Relaxed structures: Fm-3m CaS(100) on Immm Na2PtO2(001)

5 cells of CaS(100) on 6 of Na2PtO2(001), with [031] along [010]; the film is strained by +4.7% and +1.0% in the plane and −0.8% along its normal. The learned potential PET-MAD placed the film on the substrate, for up to three pairs of terminations. DFT then relaxed up to 6 Å on each side of the interface, with the rest of the substrate held and the rest of the film rigid, and the same atoms of each slab alone.

The interface (35 Ca, 48 Na, 48 O, 24 Pt and 35 S atoms), relaxed in r2SCAN+rVV10:
190
Lattice="0 9.0776 0 -9.4078 0 0 0 0 50.4" pbc="T T F"
Na -6.273 0.01 6.96
Na -3.137 0.01 6.96
Na -0.001 0.01 6.96
Na -6.273 4.548 6.96
Na -3.137 4.548 6.96
Na -0.001 4.548 6.96
O -9.403 2.278 7.131
O -6.267 2.278 7.131
O -3.131 2.278 7.131
O -9.403 6.817 7.131
O -6.267 6.817 7.131
O -3.131 6.817 7.131
Pt -7.836 2.269 8.431
Pt -4.7 2.269 8.431
Pt -1.564 2.269 8.431
Pt -7.836 6.808 8.431
Pt -4.7 6.808 8.431
Pt -1.564 6.808 8.431
O -9.403 2.271 9.763
O -6.267 2.271 9.763
O -3.131 2.271 9.763
O -9.403 6.81 9.763
O -6.267 6.81 9.763
O -3.131 6.81 9.763
Na -6.275 0.001 10.148
Na -3.139 0.001 10.148
Na -0.003 0.001 10.148
Na -6.275 4.54 10.148
Na -3.139 4.54 10.148
Na -0.003 4.54 10.148
Na -7.834 2.269 11.496
Na -4.698 2.269 11.496
Na -1.562 2.269 11.496
Na -7.834 6.808 11.496
Na -4.698 6.808 11.496
Na -1.562 6.808 11.496
O -7.84 0 11.851
O -4.704 0 11.851
O -1.568 0 11.851
O -7.84 4.539 11.851
O -4.704 4.539 11.851
O -1.568 4.539 11.851
Pt -6.272 0 13.176
Pt -3.136 0 13.176
Pt 0 0 13.176
Pt -6.272 4.539 13.176
Pt -3.136 4.539 13.176
Pt 0 4.539 13.176
O -7.84 0 14.5
O -4.704 0 14.5
O -1.568 0 14.5
O -7.84 4.539 14.5
O -4.704 4.539 14.5
O -1.568 4.539 14.5
Na -7.84 2.269 14.821
Na -4.704 2.269 14.821
Na -1.568 2.269 14.821
Na -7.84 6.808 14.821
Na -4.704 6.808 14.821
Na -1.568 6.808 14.821
Na -6.272 0 16.205
Na -3.136 0 16.205
Na 0 0 16.205
Na -6.272 4.539 16.205
Na -3.136 4.539 16.205
Na 0 4.539 16.205
O -6.272 2.269 16.526
O -3.136 2.269 16.526
O 0 2.269 16.526
O -6.272 6.808 16.526
O -3.136 6.808 16.526
O 0 6.808 16.526
Pt -7.84 2.269 17.851
Pt -4.704 2.269 17.851
Pt -1.568 2.269 17.851
Pt -7.84 6.808 17.851
Pt -4.704 6.808 17.851
Pt -1.568 6.808 17.851
O -6.272 2.238 19.167
O -9.406 2.275 19.166
O -3.133 2.314 19.165
O -6.275 6.766 19.165
O -3.135 6.842 19.167
O -0.001 6.805 19.166
Na -9.406 0.002 19.491
Na -3.157 0.05 19.505
Na -9.406 4.54 19.538
Na -6.288 4.494 19.525
Na -3.118 4.586 19.524
Na -6.248 9.031 19.505
Na -7.828 2.132 20.882
Na -4.69 2.27 20.863
Na -1.543 2.412 20.893
Na -7.863 6.669 20.891
Na -4.716 6.811 20.863
Na -1.579 6.95 20.881
O -1.628 0.203 21.183
O -4.704 4.541 21.178
O -7.781 8.878 21.18
O -4.703 0.001 21.282
O -7.92 4.348 21.313
O -1.484 4.734 21.311
Pt 0 0.001 22.446
Pt -6.262 4.382 22.535
Pt -3.143 4.698 22.532
Pt -3.123 0.165 22.58
Pt -6.286 8.914 22.578
Pt 0.001 4.539 22.702
O -1.473 0.423 23.763
O -4.701 4.537 23.805
O -7.935 8.657 23.759
O -7.719 4.175 23.94
O -1.688 4.9 23.938
O -4.706 9.075 23.946
Na -4.814 2.275 23.991
Na -1.922 2.631 24.036
Na -7.49 6.449 24.032
Na -4.604 6.799 23.992
Na -8.066 1.87 24.061
Na -1.356 7.207 24.057
S -3.596 2.587 26.442
Ca -6.8 3.861 26.364
Ca -2.628 5.202 26.36
S -5.833 6.477 26.442
Ca -4.716 9.072 26.365
S -7.535 1.067 26.599
S -0.011 4.527 26.633
S -1.895 7.992 26.598
Ca -0.928 1.625 26.765
Ca -8.502 7.43 26.769
Ca -3.8 2.708 29.315
S -6.573 3.673 29.3
S -2.857 5.389 29.3
Ca -5.629 6.354 29.315
S -4.715 9.07 29.309
Ca -7.47 0.968 29.379
S -0.958 1.766 29.414
Ca -0.012 4.529 29.373
S -8.473 7.294 29.415
Ca -1.962 8.094 29.379
S -7.537 0.899 32.165
Ca -0.952 1.807 32.165
S -3.774 2.715 32.165
Ca -6.597 3.623 32.165
S -0.011 4.531 32.165
Ca -2.833 5.438 32.165
S -5.656 6.346 32.165
Ca -8.478 7.254 32.165
S -1.893 8.162 32.165
Ca -4.715 9.069 32.165
Ca -7.537 0.899 34.983
S -0.952 1.807 34.983
Ca -3.774 2.715 34.983
S -6.597 3.623 34.983
Ca -0.011 4.531 34.983
S -2.833 5.438 34.983
Ca -5.656 6.346 34.983
S -8.478 7.254 34.983
Ca -1.893 8.162 34.983
S -4.715 9.069 34.983
S -7.537 0.899 37.802
Ca -0.952 1.807 37.802
S -3.774 2.715 37.802
Ca -6.597 3.623 37.802
S -0.011 4.531 37.802
Ca -2.833 5.438 37.802
S -5.656 6.346 37.802
Ca -8.478 7.254 37.802
S -1.893 8.162 37.802
Ca -4.715 9.069 37.802
Ca -7.533 0.896 40.635
S -0.952 1.806 40.603
Ca -3.77 2.712 40.635
S -6.597 3.621 40.603
Ca -0.007 4.527 40.635
S -2.834 5.437 40.603
Ca -5.651 6.343 40.635
S -8.479 7.252 40.603
Ca -1.888 8.158 40.635
S -4.715 9.068 40.603
S -7.534 0.896 43.447
Ca -0.947 1.802 43.36
S -3.771 2.712 43.447
Ca -6.591 3.617 43.36
S -0.007 4.527 43.447
Ca -2.828 5.433 43.36
S -5.652 6.343 43.447
Ca -8.473 7.248 43.36
S -1.889 8.158 43.447
Ca -4.71 9.064 43.36

The strained slab of Fm-3m CaS(100) alone (35 Ca and 35 S atoms), relaxed in r2SCAN+rVV10:
70
Lattice="0 9.0776 0 -9.4078 0 0 0 0 30.24" pbc="T T F"
S -7.537 0.899 6.656
Ca -0.947 1.805 6.743
S -3.774 2.715 6.656
Ca -6.591 3.619 6.743
S -0.011 4.53 6.655
Ca -2.829 5.437 6.743
S -5.656 6.346 6.656
Ca -8.475 7.249 6.746
S -1.893 8.161 6.656
Ca -4.712 9.068 6.744
Ca -7.539 0.9 9.468
S -0.955 1.81 9.501
Ca -3.774 2.716 9.469
S -6.599 3.626 9.499
Ca -0.01 4.531 9.47
S -2.836 5.44 9.501
Ca -5.656 6.347 9.469
S -8.481 7.258 9.498
Ca -1.894 8.161 9.469
S -4.717 9.071 9.501
S -7.54 0.903 12.302
Ca -0.954 1.811 12.302
S -3.777 2.719 12.302
Ca -6.599 3.626 12.302
S -0.014 4.534 12.302
Ca -2.836 5.442 12.302
S -5.658 6.35 12.302
Ca -8.481 7.257 12.302
S -1.895 8.165 12.302
Ca -4.718 9.073 12.302
Ca -7.54 0.903 15.12
S -0.954 1.811 15.12
Ca -3.777 2.719 15.12
S -6.599 3.626 15.12
Ca -0.014 4.534 15.12
S -2.836 5.442 15.12
Ca -5.658 6.35 15.12
S -8.481 7.257 15.12
Ca -1.895 8.165 15.12
S -4.718 9.073 15.12
S -7.54 0.903 17.939
Ca -0.954 1.811 17.939
S -3.777 2.719 17.939
Ca -6.599 3.626 17.939
S -0.014 4.534 17.939
Ca -2.836 5.442 17.939
S -5.658 6.35 17.939
Ca -8.481 7.257 17.939
S -1.895 8.165 17.939
Ca -4.718 9.073 17.939
S -0.955 1.809 20.741
S -6.599 3.625 20.741
S -2.836 5.441 20.741
S -8.481 7.256 20.741
S -4.718 9.072 20.741
Ca -7.535 0.9 20.772
Ca -3.772 2.715 20.772
Ca -0.009 4.531 20.772
Ca -5.654 6.346 20.772
Ca -1.891 8.162 20.772
Ca -0.949 1.805 23.497
Ca -6.593 3.621 23.497
Ca -2.83 5.436 23.497
Ca -8.475 7.252 23.497
Ca -4.712 9.068 23.497
S -7.536 0.899 23.585
S -3.773 2.715 23.585
S -0.01 4.531 23.585
S -5.655 6.346 23.585
S -1.891 8.162 23.585
